Relaxed crystal structures

LiMnAlF6 (P312), relaxed in r2SCAN+U:
{"group": "P312", "cell": {"a": 4.911, "c": 4.565}, "sites": [["Mn", "1a", 0, 0, 0], ["Al", "1d", "1/3", "2/3", 0.5], ["Li", "1f", "2/3", "1/3", 0.5], ["F", "6l", 0.3392, 0.3654, 0.2765]]}
